Relaxed point defects in YTa2N4 (Cmcm)

Each is one defect in a periodic cell, named by the atoms that it adds and removes. Nearby atoms may have rearranged, and its site needn't be the most stable one. Unless it was free, the lattice is the bulk crystal's, which may come from another functional.

One interstitial He atom (HeN40Ta20Y10), relaxed in r2SCAN with the lattice free:
71
Lattice="7.8044 -5.0859 -0.0001 7.8044 5.0859 0.0001 0 0.0001 10.3506" pbc="T T T"
N 0.022 -0.002 0.007
N 3.103 -0.002 0.007
N 9.367 0.007 0.048
Ta 4.679 -1.284 0.712
Ta 7.739 -1.309 0.705
Ta 10.995 -1.309 0.705
Ta 6.251 3.802 0.712
Ta 9.367 3.751 0.737
N 9.367 -2.752 1.121
N 6.248 -2.731 1.169
N 4.682 2.355 1.17
N 7.822 2.371 1.175
N 10.912 2.371 1.175
Y 7.81 -3.91 2.606
He 9.367 -1.479 2.605
N 1.563 -0.572 2.606
N 4.674 -0.573 2.606
N 14.061 -0.573 2.606
N 7.669 -0.532 2.606
N 11.065 -0.532 2.606
Y 3.12 1.176 2.606
Y 6.232 1.235 2.606
Y 9.367 1.151 2.606
Y 12.502 1.235 2.606
N 6.248 -2.731 4.043
N 4.682 2.355 4.043
N 7.822 2.371 4.037
N 10.912 2.371 4.037
N 9.367 -2.751 4.091
Ta 4.68 -1.283 4.5
Ta 7.739 -1.309 4.507
Ta 10.995 -1.309 4.507
Ta 6.25 3.803 4.5
Ta 9.367 3.75 4.476
N 0.022 -0.001 5.204
N 3.103 -0.001 5.204
N 6.25 0.001 5.219
N 9.367 0.007 5.165
N 12.484 0.001 5.219
Ta 6.226 -3.787 5.897
Ta 9.367 -3.749 5.906
Ta 4.704 1.299 5.897
Ta 7.799 1.324 5.906
Ta 10.935 1.324 5.906
N 4.675 -2.351 6.351
N 7.807 -2.356 6.356
N 10.928 -2.356 6.356
N 6.255 2.735 6.351
N 9.367 2.713 6.356
Y 3.12 -1.17 7.782
Y 6.243 -1.196 7.782
Y 9.367 -1.166 7.781
Y 12.492 -1.196 7.782
N 1.563 0.565 7.781
N 4.689 0.58 7.782
N 7.805 0.577 7.782
N 10.929 0.577 7.782
N 14.045 0.58 7.782
Y 7.81 3.916 7.782
N 4.675 -2.351 9.212
N 7.807 -2.356 9.207
N 10.927 -2.356 9.207
N 6.255 2.735 9.212
N 9.367 2.712 9.207
Ta 6.226 -3.787 9.666
Ta 9.367 -3.749 9.657
Ta 4.704 1.299 9.666
Ta 7.8 1.324 9.657
Ta 10.935 1.324 9.657
N 6.25 0.001 10.343
N 12.484 0.001 10.343

Cu in place of one Y atom (CuN40Ta20Y9), relaxed in r2SCAN:
70
Lattice="-7.7877 -5.0818 0 7.7877 -5.0818 0 0 0 10.3232" pbc="T T T"
N -4.682 -5.086 0.014
N -1.565 -5.092 0.004
N 1.573 -5.091 0.004
N 4.688 -5.085 0.013
Ta -3.13 -6.419 0.728
Ta 0.002 -6.411 0.728
Ta 3.136 -6.421 0.729
Ta -1.516 -1.293 0.717
Ta 1.523 -1.294 0.718
N -1.553 -7.789 1.139
N 1.562 -7.789 1.139
N 0.003 -2.741 1.141
N -3.143 -2.729 1.152
N 3.15 -2.727 1.152
Cu 0.003 -8.336 2.584
N -6.242 -5.746 2.582
N 6.247 -5.747 2.582
N -3.131 -5.637 2.582
N 0.004 -5.598 2.582
N 3.139 -5.637 2.582
Y -4.806 -3.956 2.582
Y 4.814 -3.955 2.582
Y -1.585 -3.88 2.582
Y 1.592 -3.88 2.582
N -1.553 -7.79 4.025
N 1.563 -7.788 4.025
N -3.144 -2.728 4.012
N 0.004 -2.741 4.023
N 3.15 -2.727 4.012
Ta -3.129 -6.42 4.436
Ta 0.002 -6.409 4.437
Ta 3.135 -6.422 4.435
Ta -1.516 -1.293 4.447
Ta 1.523 -1.294 4.447
N -4.682 -5.085 5.15
N -1.566 -5.092 5.16
N 1.574 -5.091 5.16
N 4.687 -5.085 5.151
N 0.004 -0.056 5.278
Ta -1.542 -8.858 5.861
Ta 1.549 -8.857 5.862
Ta -3.09 -3.751 5.878
Ta 0.004 -3.783 5.872
Ta 3.099 -3.75 5.878
N -3.121 -7.447 6.321
N 0.005 -7.436 6.312
N 3.129 -7.448 6.321
N -1.567 -2.384 6.329
N 1.574 -2.384 6.329
Y -4.671 -6.256 7.744
Y -1.56 -6.279 7.744
Y 1.568 -6.277 7.744
Y 4.678 -6.257 7.744
N -6.214 -4.492 7.744
N -3.118 -4.524 7.744
N 0.003 -4.534 7.743
N 3.126 -4.523 7.744
N 6.222 -4.491 7.744
Y 0.004 -1.171 7.744
N -3.121 -7.447 9.167
N 0.004 -7.436 9.175
N 3.128 -7.448 9.167
N -1.567 -2.384 9.158
N 1.574 -2.384 9.158
Ta -1.543 -8.858 9.627
Ta 1.549 -8.856 9.627
Ta -3.09 -3.751 9.61
Ta 0.004 -3.783 9.615
Ta 3.098 -3.751 9.61
N 0.004 -0.056 10.209

Cu in place of one Ta atom (CuN40Ta19Y10), relaxed in r2SCAN:
70
Lattice="-7.7877 -5.0818 0 7.7877 -5.0818 0 0 0 10.3232" pbc="T T T"
Ta -2.939 -6.47 0.735
Ta 3.06 -6.483 0.741
Ta -1.556 -1.309 0.659
Ta 1.615 -1.322 0.674
Cu 0.36 -6.33 0.909
N -1.688 -7.893 1.146
N 0.004 -2.722 1.146
N 3.13 -2.675 1.144
N 1.696 -7.895 1.162
N -3.145 -2.681 1.153
Y 0 -8.889 2.512
N -6.25 -5.651 2.573
N -3.085 -5.67 2.589
N 3.085 -5.653 2.59
N 6.244 -5.644 2.569
Y -4.656 -3.957 2.611
Y -1.545 -3.914 2.556
Y 1.54 -3.905 2.583
Y 4.652 -3.947 2.609
N -0.007 -5.582 2.702
N -1.57 -7.806 4.013
N 1.562 -7.803 4.012
N -3.121 -2.704 4.003
N -0.006 -2.704 4.01
N 3.111 -2.705 4.007
Ta -3.102 -6.42 4.448
Ta 3.091 -6.422 4.446
Ta -0.007 -6.342 4.417
Ta -1.552 -1.298 4.427
Ta 1.543 -1.297 4.435
N -4.667 -5.075 5.143
N 4.659 -5.077 5.147
N -1.58 -5.081 5.196
N 1.568 -5.083 5.202
N 7.783 -5.081 5.172
Ta -1.534 -8.833 5.896
Ta 1.527 -8.838 5.902
Ta -3.114 -3.762 5.862
Ta -0.007 -3.761 5.882
Ta 3.109 -3.763 5.871
N -3.11 -7.447 6.319
N 3.102 -7.445 6.316
N -1.57 -2.358 6.309
N 1.558 -2.359 6.312
N -0.007 -7.475 6.357
Y -4.675 -6.245 7.741
Y 4.663 -6.245 7.727
N -6.233 -4.547 7.732
N -3.141 -4.482 7.725
N 3.131 -4.481 7.73
N 6.223 -4.55 7.733
Y -1.557 -6.238 7.78
Y 1.544 -6.222 7.757
N -0.012 -4.466 7.756
Y -0.005 -1.216 7.755
N -0.005 -7.494 9.079
N -3.111 -7.438 9.144
N 3.089 -7.429 9.145
N -1.582 -2.369 9.192
N 1.555 -2.376 9.187
Ta -1.488 -8.826 9.604
Ta 1.45 -8.783 9.598
Ta -3.195 -3.746 9.591
Ta 3.202 -3.743 9.613
Ta 0.027 -3.861 9.703
N -7.768 -5.074 10.312
N -4.618 -5.095 10.294
N 4.617 -5.094 10.304
N -1.656 -5.015 10.281
N 1.612 -5.014 10.259

Cu in place of one N atom (CuN39Ta20Y10), relaxed in r2SCAN:
70
Lattice="-7.7877 -5.0818 0 7.7877 -5.0818 0 0 0 10.3232" pbc="T T T"
N -4.669 -5.066 0.003
N 4.669 -5.066 0.003
Ta 0 -6.394 0.628
Ta -3.134 -6.36 0.689
Ta 3.134 -6.36 0.689
Ta -1.539 -1.287 0.682
Ta 1.539 -1.287 0.682
N -1.558 -7.797 1.144
N 1.558 -7.797 1.144
N -3.121 -2.709 1.148
N 0 -2.706 1.148
N 3.121 -2.709 1.148
Y -1.567 -3.869 2.543
Y 1.567 -3.869 2.543
Y 0 -8.995 2.562
N -3.105 -5.652 2.574
N 3.105 -5.652 2.574
N -6.215 -5.644 2.559
N 0 -5.643 2.569
N 6.215 -5.644 2.559
Y -4.664 -3.882 2.552
Y 4.664 -3.882 2.552
N -1.503 -7.787 4.046
N 1.503 -7.787 4.046
N -3.118 -2.73 3.978
N 0 -2.726 3.964
N 3.118 -2.73 3.978
Ta 0 -6.326 4.35
Ta -1.522 -1.328 4.417
Ta 1.522 -1.328 4.417
Ta -3.146 -6.364 4.469
Ta 3.146 -6.364 4.469
N 0 -10.152 5.092
N -4.647 -5.108 5.137
N 4.647 -5.108 5.137
N -1.537 -5.119 5.189
N 1.537 -5.119 5.189
Ta -1.708 -8.904 5.73
Ta 1.708 -8.904 5.73
Ta -3.081 -3.763 5.841
Ta 3.081 -3.763 5.841
Ta 0 -3.801 5.856
N -3.128 -7.432 6.299
N 3.128 -7.432 6.299
N -1.553 -2.361 6.292
N 1.553 -2.361 6.292
Cu 0 -8.288 7.447
Y -4.696 -6.279 7.72
Y 4.696 -6.279 7.72
N -6.235 -4.504 7.719
N -3.16 -4.457 7.734
N 0 -4.469 7.743
N 3.16 -4.457 7.734
N 6.235 -4.504 7.719
Y 0 -1.218 7.715
Y -1.638 -6.135 7.78
Y 1.638 -6.135 7.78
N -3.118 -7.414 9.157
N 0 -7.368 9.151
N 3.118 -7.414 9.157
N -1.562 -2.339 9.154
N 1.562 -2.339 9.154
Ta 0 -3.76 9.635
Ta -3.109 -3.743 9.629
Ta 3.109 -3.743 9.629
Ta -1.626 -8.861 9.652
Ta 1.626 -8.861 9.652
N 0 -10.129 10.321
N -1.561 -5.065 10.31
N 1.561 -5.065 10.31

Nb in place of one Y atom (N40NbTa20Y9), relaxed in r2SCAN:
70
Lattice="-7.7877 -5.0818 0 7.7877 -5.0818 0 0 0 10.3232" pbc="T T T"
N -4.682 -5.074 0.018
N -1.525 -5.093 0.009
N 1.525 -5.093 0.009
N 4.682 -5.074 0.018
Ta -3.156 -6.334 0.68
Ta 3.156 -6.334 0.68
Ta -1.557 -1.317 0.712
Ta 1.557 -1.317 0.712
Ta 0 -6.529 0.837
N -1.476 -7.882 1.211
N 1.476 -7.882 1.211
N -3.096 -2.707 1.162
N 0 -2.697 1.166
N 3.096 -2.707 1.162
Nb 0 -8.899 2.581
N -3.12 -5.678 2.581
N 3.12 -5.678 2.581
N -6.345 -5.519 2.581
N 0 -5.541 2.581
N 6.345 -5.519 2.581
Y -4.716 -3.876 2.581
Y -1.567 -3.899 2.581
Y 1.567 -3.899 2.581
Y 4.716 -3.876 2.581
N -1.476 -7.882 3.951
N 1.476 -7.882 3.951
N -3.096 -2.707 4
N 0 -2.697 3.995
N 3.096 -2.707 4
Ta 0 -6.529 4.325
Ta -1.557 -1.317 4.449
Ta 1.557 -1.317 4.449
Ta -3.156 -6.334 4.482
Ta 3.156 -6.334 4.482
N -4.682 -5.074 5.144
N 4.682 -5.074 5.144
N -1.525 -5.093 5.152
N 1.525 -5.093 5.152
N 0 -0.016 5.203
Ta -3.112 -3.783 5.85
Ta 0 -3.785 5.846
Ta 3.112 -3.783 5.85
Ta -1.569 -8.863 5.89
Ta 1.569 -8.863 5.89
N 0 -7.465 6.305
N -3.08 -7.432 6.294
N 3.08 -7.432 6.294
N -1.552 -2.355 6.303
N 1.552 -2.355 6.303
Y -4.663 -6.303 7.742
Y 4.663 -6.303 7.742
Y -1.548 -6.246 7.742
Y 1.548 -6.246 7.742
N -6.214 -4.529 7.742
N -3.125 -4.491 7.742
N 0 -4.484 7.742
N 3.125 -4.491 7.742
N 6.214 -4.529 7.742
Y 0 -1.211 7.742
N 0 -7.465 9.179
N -3.08 -7.432 9.191
N 3.08 -7.432 9.191
N -1.552 -2.355 9.182
N 1.552 -2.355 9.182
Ta -1.569 -8.863 9.595
Ta 1.569 -8.863 9.595
Ta -3.112 -3.783 9.635
Ta 0 -3.785 9.639
Ta 3.112 -3.783 9.635
N 0 -0.016 10.282

Nb in place of one Ta atom (N40NbTa19Y10), relaxed in r2SCAN:
70
Lattice="-7.7877 -5.0818 0 7.7877 -5.0818 0 0 0 10.3232" pbc="T T T"
N -7.784 -5.08 0.005
Ta -3.075 -6.419 0.724
Ta 3.082 -6.419 0.724
Nb 0.004 -6.337 0.695
Ta -1.546 -1.305 0.693
Ta 1.553 -1.304 0.693
N -1.593 -7.82 1.157
N 1.6 -7.82 1.157
N -3.12 -2.704 1.16
N 0.003 -2.728 1.158
N 3.127 -2.704 1.16
Y 0.004 -8.937 2.566
N -6.238 -5.652 2.58
N -3.102 -5.655 2.585
N 0.004 -5.662 2.589
N 3.109 -5.655 2.585
N 6.245 -5.651 2.58
Y -4.665 -3.922 2.588
Y -1.554 -3.887 2.584
Y 1.562 -3.887 2.584
Y 4.672 -3.923 2.588
N -1.564 -7.806 4.01
N 1.572 -7.806 4.01
N -3.117 -2.709 4.004
N 0.003 -2.729 4.005
N 3.124 -2.709 4.005
Ta -3.104 -6.412 4.455
Ta 0.004 -6.366 4.48
Ta 3.11 -6.412 4.456
Ta -1.533 -1.3 4.456
Ta 1.54 -1.299 4.456
N -7.785 -5.08 5.166
N -4.658 -5.08 5.162
N -1.576 -5.08 5.165
N 1.583 -5.08 5.165
N 4.666 -5.08 5.161
Ta -1.538 -8.856 5.866
Ta 1.545 -8.857 5.865
Ta -3.096 -3.751 5.873
Ta 0.004 -3.795 5.861
Ta 3.103 -3.752 5.874
N -3.115 -7.449 6.32
N 0.003 -7.433 6.325
N 3.122 -7.449 6.32
N -1.566 -2.354 6.318
N 1.573 -2.353 6.318
Y -1.555 -6.265 7.748
Y 1.562 -6.266 7.749
Y -4.668 -6.242 7.739
Y 4.675 -6.241 7.739
N -6.236 -4.514 7.742
N -3.11 -4.502 7.74
N 0.004 -4.497 7.747
N 3.117 -4.502 7.74
N 6.243 -4.515 7.742
Y 0.003 -1.217 7.743
N -3.118 -7.449 9.16
N 0.004 -7.44 9.159
N 3.125 -7.449 9.16
N -1.569 -2.359 9.174
N 1.576 -2.359 9.175
Ta -1.521 -8.854 9.621
Ta 1.529 -8.855 9.621
Ta -3.129 -3.741 9.61
Ta 3.136 -3.741 9.61
Ta 0.004 -3.81 9.652
N -4.651 -5.083 10.32
N -1.599 -5.066 10.314
N 1.607 -5.066 10.315
N 4.658 -5.083 10.32

Nb in place of one N atom (N39NbTa20Y10), relaxed in r2SCAN:
70
Lattice="-7.7877 -5.0818 0 7.7877 -5.0818 0 0 0 10.3232" pbc="T T T"
N -4.665 -5.06 0.024
N 4.665 -5.06 0.024
N -1.603 -5.042 0.01
N 1.603 -5.042 0.01
N 0 -10.127 0.104
Ta 0 -6.399 0.633
Ta -3.107 -6.384 0.709
Ta 3.107 -6.384 0.709
Ta -1.554 -1.277 0.684
Ta 1.554 -1.277 0.684
N -3.133 -2.69 1.149
N 0 -2.706 1.145
N 3.133 -2.69 1.149
N -1.581 -7.788 1.198
N 1.581 -7.788 1.198
Y -4.657 -3.909 2.541
Y 4.657 -3.909 2.541
Y 0 -9.004 2.566
N -6.211 -5.654 2.566
N 6.211 -5.654 2.566
N -3.09 -5.633 2.57
N 0 -5.608 2.598
N 3.09 -5.633 2.57
Y -1.565 -3.873 2.55
Y 1.565 -3.873 2.55
N -1.52 -7.783 3.998
N 1.52 -7.783 3.998
N -3.122 -2.724 3.964
N 0 -2.728 3.972
N 3.122 -2.724 3.964
Ta -3.16 -6.372 4.436
Ta 3.16 -6.372 4.436
Ta 0 -6.321 4.374
Ta -1.512 -1.326 4.422
Ta 1.512 -1.326 4.422
N 0 -10.137 5.073
N -4.62 -5.112 5.097
N 4.62 -5.112 5.097
N -1.56 -5.11 5.175
N 1.56 -5.11 5.175
Ta -1.76 -8.846 5.635
Ta 1.76 -8.846 5.635
Ta -3.07 -3.757 5.837
Ta 0 -3.832 5.827
Ta 3.07 -3.757 5.837
N -3.144 -7.425 6.279
N 3.144 -7.425 6.279
N -1.571 -2.367 6.271
N 1.571 -2.367 6.271
Nb 0 -8.498 7.542
Y -4.691 -6.274 7.714
Y 4.691 -6.274 7.714
N -6.243 -4.651 7.686
N 6.243 -4.651 7.686
N -3.182 -4.427 7.728
N 0 -4.391 7.748
N 3.182 -4.427 7.728
Y 0 -1.405 7.716
Y -1.649 -6.072 7.775
Y 1.649 -6.072 7.775
N 0 -7.222 9.137
N -3.096 -7.42 9.164
N 3.096 -7.42 9.164
N -1.591 -2.354 9.182
N 1.591 -2.354 9.182
Ta -3.136 -3.729 9.63
Ta 3.136 -3.729 9.63
Ta -1.535 -8.798 9.696
Ta 1.535 -8.798 9.696
Ta 0 -3.795 9.691

Ag in place of one Y atom (AgN40Ta20Y9), relaxed in r2SCAN:
70
Lattice="-7.7877 -5.0818 0 7.7877 -5.0818 0 0 0 10.3232" pbc="T T T"
N -4.695 -5.071 0.002
N -1.545 -5.087 0.01
N 1.545 -5.087 0.01
N 4.695 -5.071 0.002
Ta -3.143 -6.367 0.704
Ta 3.143 -6.367 0.704
Ta -1.547 -1.305 0.703
Ta 1.547 -1.305 0.703
Ta 0 -6.497 0.782
N -1.591 -7.753 1.105
N 1.591 -7.753 1.105
N -3.135 -2.724 1.148
N 0 -2.723 1.141
N 3.135 -2.724 1.148
Ag 0 -9.03 2.581
N -6.204 -5.755 2.581
N 6.204 -5.755 2.581
N -3.145 -5.623 2.581
N 0 -5.615 2.581
N 3.145 -5.623 2.581
Y -4.779 -3.899 2.581
Y -1.581 -3.882 2.581
Y 1.581 -3.882 2.581
Y 4.779 -3.899 2.581
N -3.135 -2.724 4.014
N 0 -2.723 4.021
N 3.135 -2.724 4.014
N -1.591 -7.753 4.057
N 1.591 -7.753 4.057
Ta 0 -6.497 4.38
Ta -3.143 -6.367 4.457
Ta 3.143 -6.367 4.457
Ta -1.547 -1.305 4.459
Ta 1.547 -1.305 4.459
N -4.695 -5.071 5.159
N -1.545 -5.087 5.151
N 1.545 -5.087 5.151
N 4.695 -5.071 5.159
N 0 -0.06 5.31
Ta -1.563 -8.845 5.874
Ta 1.563 -8.845 5.874
Ta 0 -3.786 5.862
Ta -3.112 -3.746 5.877
Ta 3.112 -3.746 5.877
N -3.129 -7.427 6.33
N 0 -7.443 6.31
N 3.129 -7.427 6.33
N -1.562 -2.386 6.326
N 1.562 -2.386 6.326
Y -4.673 -6.263 7.742
Y -1.562 -6.26 7.742
Y 1.562 -6.26 7.742
Y 4.673 -6.263 7.742
N -6.206 -4.486 7.742
N -3.125 -4.518 7.742
N 0 -4.52 7.742
N 3.125 -4.518 7.742
N 6.206 -4.486 7.742
Y 0 -1.157 7.742
N -3.129 -7.427 9.155
N 0 -7.443 9.175
N 3.129 -7.427 9.155
N -1.562 -2.386 9.159
N 1.562 -2.386 9.159
Ta -1.563 -8.845 9.611
Ta 1.563 -8.845 9.611
Ta 0 -3.786 9.623
Ta -3.112 -3.746 9.608
Ta 3.112 -3.746 9.608
N 0 -0.06 10.175

Ag in place of one Ta atom (AgN40Ta19Y10), relaxed in r2SCAN:
70
Lattice="-7.7877 -5.0818 0 7.7877 -5.0818 0 0 0 10.3232" pbc="T T T"
Ta -1.578 -1.306 0.632
Ta 1.578 -1.306 0.632
Ta -2.999 -6.517 0.746
Ta 2.999 -6.517 0.746
Ag 0 -6.442 0.988
N -3.154 -2.664 1.135
N 0 -2.711 1.135
N 3.154 -2.664 1.135
N -1.745 -7.963 1.158
N 1.745 -7.963 1.158
Y 0 -8.962 2.547
N -6.237 -5.675 2.57
N -3.053 -5.658 2.586
N 3.053 -5.658 2.586
N 6.237 -5.675 2.57
Y -4.645 -3.978 2.628
Y 4.645 -3.978 2.628
Y -1.552 -3.851 2.567
Y 1.552 -3.851 2.567
N 0 -5.412 2.851
N -1.555 -7.807 4.008
N 1.555 -7.807 4.008
N -3.128 -2.701 4.008
N 0 -2.686 4.021
N 3.128 -2.701 4.008
Ta -3.091 -6.421 4.444
Ta 3.091 -6.421 4.444
Ta -1.546 -1.291 4.442
Ta 1.546 -1.291 4.442
Ta 0 -6.349 4.453
N -4.656 -5.072 5.134
N 4.656 -5.072 5.134
N 0 -10.154 5.153
N -1.584 -5.096 5.249
N 1.584 -5.096 5.249
Ta -1.536 -8.829 5.895
Ta 1.536 -8.829 5.895
Ta -3.106 -3.765 5.862
Ta 0 -3.766 5.879
Ta 3.106 -3.765 5.862
N -3.098 -7.447 6.315
N 3.098 -7.447 6.315
N -1.57 -2.359 6.307
N 1.57 -2.359 6.307
N 0 -7.484 6.367
Y -4.664 -6.256 7.735
Y 4.664 -6.256 7.735
N -6.23 -4.567 7.721
N 6.23 -4.567 7.721
N -3.154 -4.473 7.724
N 3.154 -4.473 7.724
Y 0 -1.227 7.744
Y -1.553 -6.21 7.758
Y 1.553 -6.21 7.758
N 0 -4.447 7.752
N 0 -7.517 9.024
N -3.079 -7.431 9.133
N 3.079 -7.431 9.133
N -1.567 -2.36 9.182
N 1.567 -2.36 9.182
Ta -1.469 -8.813 9.564
Ta 1.469 -8.813 9.564
Ta -3.212 -3.765 9.598
Ta 3.212 -3.765 9.598
Ta 0 -3.855 9.694
N -1.65 -4.981 10.225
N 1.65 -4.981 10.225
N 0 -10.154 10.304
N -4.61 -5.104 10.278
N 4.61 -5.104 10.278

Ag in place of one N atom (AgN39Ta20Y10), relaxed in r2SCAN:
70
Lattice="-7.7877 -5.0818 0 7.7877 -5.0818 0 0 0 10.3232" pbc="T T T"
Ta -0.134 -6.456 0.347
Ta 3.166 -6.376 0.646
Ta 1.53 -1.232 0.649
Ta -3.159 -6.386 0.69
Ta -1.545 -1.312 0.709
N -1.557 -7.79 1.119
N 1.548 -7.829 1.117
N -0.029 -2.705 1.142
N 3.146 -2.69 1.134
N -3.117 -2.726 1.169
Y -0.013 -8.976 2.581
Ag 0.948 -6.14 2.582
N -6.234 -5.697 2.582
N -3.063 -5.649 2.582
N 3.12 -5.602 2.582
N 6.215 -5.636 2.582
Y -4.662 -3.91 2.582
Y -1.537 -3.877 2.582
Y 4.675 -3.882 2.582
Y 1.607 -3.557 2.582
N -1.557 -7.791 4.045
N 1.548 -7.83 4.047
N -3.117 -2.726 3.995
N -0.029 -2.705 4.023
N 3.146 -2.69 4.03
Ta -3.159 -6.387 4.474
Ta 3.166 -6.377 4.519
Ta -1.545 -1.313 4.455
Ta 1.53 -1.232 4.515
Ta -0.134 -6.457 4.817
N -0.03 -10.141 5.182
N -4.661 -5.067 5.169
N -1.575 -5.074 5.214
N 4.652 -5.077 5.171
N 1.536 -5.125 5.288
Ta -1.654 -8.906 5.869
Ta 1.593 -8.882 5.865
Ta -3.087 -3.751 5.873
Ta 0.015 -3.759 5.89
Ta 3.064 -3.767 5.874
N -3.126 -7.429 6.33
N 3.126 -7.429 6.324
N -1.582 -2.337 6.328
N 1.548 -2.344 6.327
N -0.009 -7.485 6.423
Y -4.686 -6.274 7.743
Y 4.669 -6.273 7.743
Y -1.614 -6.248 7.743
Y 1.575 -6.211 7.743
N -6.228 -4.515 7.744
N -3.131 -4.497 7.744
N -0.036 -4.486 7.744
N 3.132 -4.488 7.744
N 6.21 -4.509 7.744
Y -0.015 -1.171 7.744
N -0.009 -7.484 9.064
N -3.126 -7.428 9.158
N 3.126 -7.428 9.164
N -1.582 -2.337 9.159
N 1.548 -2.343 9.16
Ta -1.654 -8.906 9.619
Ta 1.593 -8.882 9.622
Ta -3.087 -3.751 9.614
Ta 0.015 -3.759 9.598
Ta 3.064 -3.767 9.613
N 1.536 -5.124 10.2
N -0.03 -10.14 10.307
N -4.662 -5.066 10.32
N -1.575 -5.073 10.274
N 4.652 -5.076 10.317

Rh in place of one Y atom (N40RhTa20Y9, net moment 0.9 μB), relaxed in r2SCAN:
70
Lattice="-7.7877 -5.0818 0 7.7877 -5.0818 0 0 0 10.3232" pbc="T T T"
N -1.551 -5.075 0.003
N 1.551 -5.075 0.003
Ta -3.152 -6.374 0.718
Ta 3.152 -6.374 0.718
Ta -1.5 -1.266 0.669
Ta 1.5 -1.266 0.669
Ta 0 -6.507 0.814
N -1.585 -7.734 1.115
N 1.585 -7.734 1.115
N -3.171 -2.723 1.135
N 0 -2.721 1.128
N 3.171 -2.723 1.135
Rh 0 -9.934 2.581
N -6.036 -5.876 2.581
N 6.036 -5.876 2.581
N -3.133 -5.603 2.581
N 0 -5.58 2.581
N 3.133 -5.603 2.581
Y -4.792 -3.886 2.581
Y 4.792 -3.886 2.581
Y -1.593 -3.84 2.581
Y 1.593 -3.84 2.581
N -1.585 -7.734 4.047
N 1.585 -7.734 4.047
N -3.171 -2.723 4.027
N 0 -2.721 4.034
N 3.171 -2.723 4.027
Ta 0 -6.507 4.348
Ta -3.152 -6.374 4.444
Ta 3.152 -6.374 4.444
Ta -1.5 -1.266 4.493
Ta 1.5 -1.266 4.493
N -4.701 -5.059 5.167
N -1.551 -5.075 5.158
N 1.551 -5.075 5.158
N 4.701 -5.059 5.167
N 0 -0.042 5.415
Ta -1.554 -8.816 5.884
Ta 1.554 -8.816 5.884
Ta 0 -3.794 5.852
Ta -3.113 -3.719 5.881
Ta 3.113 -3.719 5.881
N -3.129 -7.41 6.334
N 0 -7.416 6.311
N 3.129 -7.41 6.334
N -1.571 -2.375 6.322
N 1.571 -2.375 6.322
Y -4.671 -6.233 7.742
Y -1.563 -6.231 7.742
Y 1.563 -6.231 7.742
Y 4.671 -6.233 7.742
N -6.192 -4.456 7.742
N -3.13 -4.504 7.742
N 0 -4.494 7.742
N 3.13 -4.504 7.742
N 6.192 -4.456 7.742
Y 0 -1.13 7.742
N -3.129 -7.41 9.151
N 0 -7.416 9.174
N 3.129 -7.41 9.151
N -1.571 -2.375 9.163
N 1.571 -2.375 9.163
Ta -1.554 -8.816 9.601
Ta 1.554 -8.816 9.601
Ta 0 -3.794 9.633
Ta -3.113 -3.719 9.604
Ta 3.113 -3.719 9.604
N 0 -0.042 10.07
N -4.701 -5.059 10.317
N 4.701 -5.059 10.317

Rh in place of one Ta atom (N40RhTa19Y10), relaxed in r2SCAN:
70
Lattice="-7.7877 -5.0818 0 7.7877 -5.0818 0 0 0 10.3232" pbc="T T T"
Rh 0 -6.463 0.686
Ta -3.084 -6.387 0.719
Ta 3.084 -6.387 0.719
Ta -1.599 -1.311 0.694
Ta 1.599 -1.311 0.694
N -1.605 -7.814 1.127
N 1.605 -7.814 1.127
N 0 -2.728 1.146
N -3.139 -2.726 1.161
N 3.139 -2.726 1.161
Y 0 -8.888 2.528
N -3.112 -5.656 2.581
N 0 -5.68 2.65
N 3.112 -5.656 2.581
N -6.244 -5.635 2.575
N 6.244 -5.635 2.575
Y -4.67 -3.909 2.594
Y -1.55 -3.922 2.57
Y 1.55 -3.922 2.57
Y 4.67 -3.909 2.594
N -1.584 -7.811 4.017
N 1.584 -7.811 4.017
N -3.116 -2.707 4.004
N 0 -2.726 4.004
N 3.116 -2.707 4.004
Ta 0 -6.317 4.434
Ta -1.534 -1.299 4.439
Ta 1.534 -1.299 4.439
Ta -3.109 -6.428 4.459
Ta 3.109 -6.428 4.459
N 0 -10.161 5.163
N -4.659 -5.08 5.158
N -1.586 -5.077 5.177
N 1.586 -5.077 5.177
N 4.659 -5.08 5.158
Ta -1.524 -8.843 5.867
Ta 1.524 -8.843 5.867
Ta -3.097 -3.76 5.882
Ta 0 -3.778 5.879
Ta 3.097 -3.76 5.882
N 0 -7.451 6.339
N -3.116 -7.449 6.316
N 3.116 -7.449 6.316
N -1.566 -2.351 6.314
N 1.566 -2.351 6.314
Y -4.673 -6.249 7.727
Y 4.673 -6.249 7.727
N -6.235 -4.53 7.738
N -3.122 -4.502 7.736
N 3.122 -4.502 7.736
N 6.235 -4.53 7.738
Y -1.555 -6.254 7.763
Y 1.555 -6.254 7.763
N 0 -4.486 7.753
Y 0 -1.221 7.768
N 0 -7.471 9.139
N -3.128 -7.424 9.145
N 3.128 -7.424 9.145
N -1.57 -2.382 9.19
N 1.57 -2.382 9.19
Ta -1.55 -8.855 9.606
Ta 1.55 -8.855 9.606
Ta -3.181 -3.729 9.611
Ta 3.181 -3.729 9.611
Ta 0 -3.841 9.698
N -4.66 -5.079 10.319
N -1.559 -5.079 10.32
N 1.559 -5.079 10.32
N 4.66 -5.079 10.319
N 0 -0.011 10.318
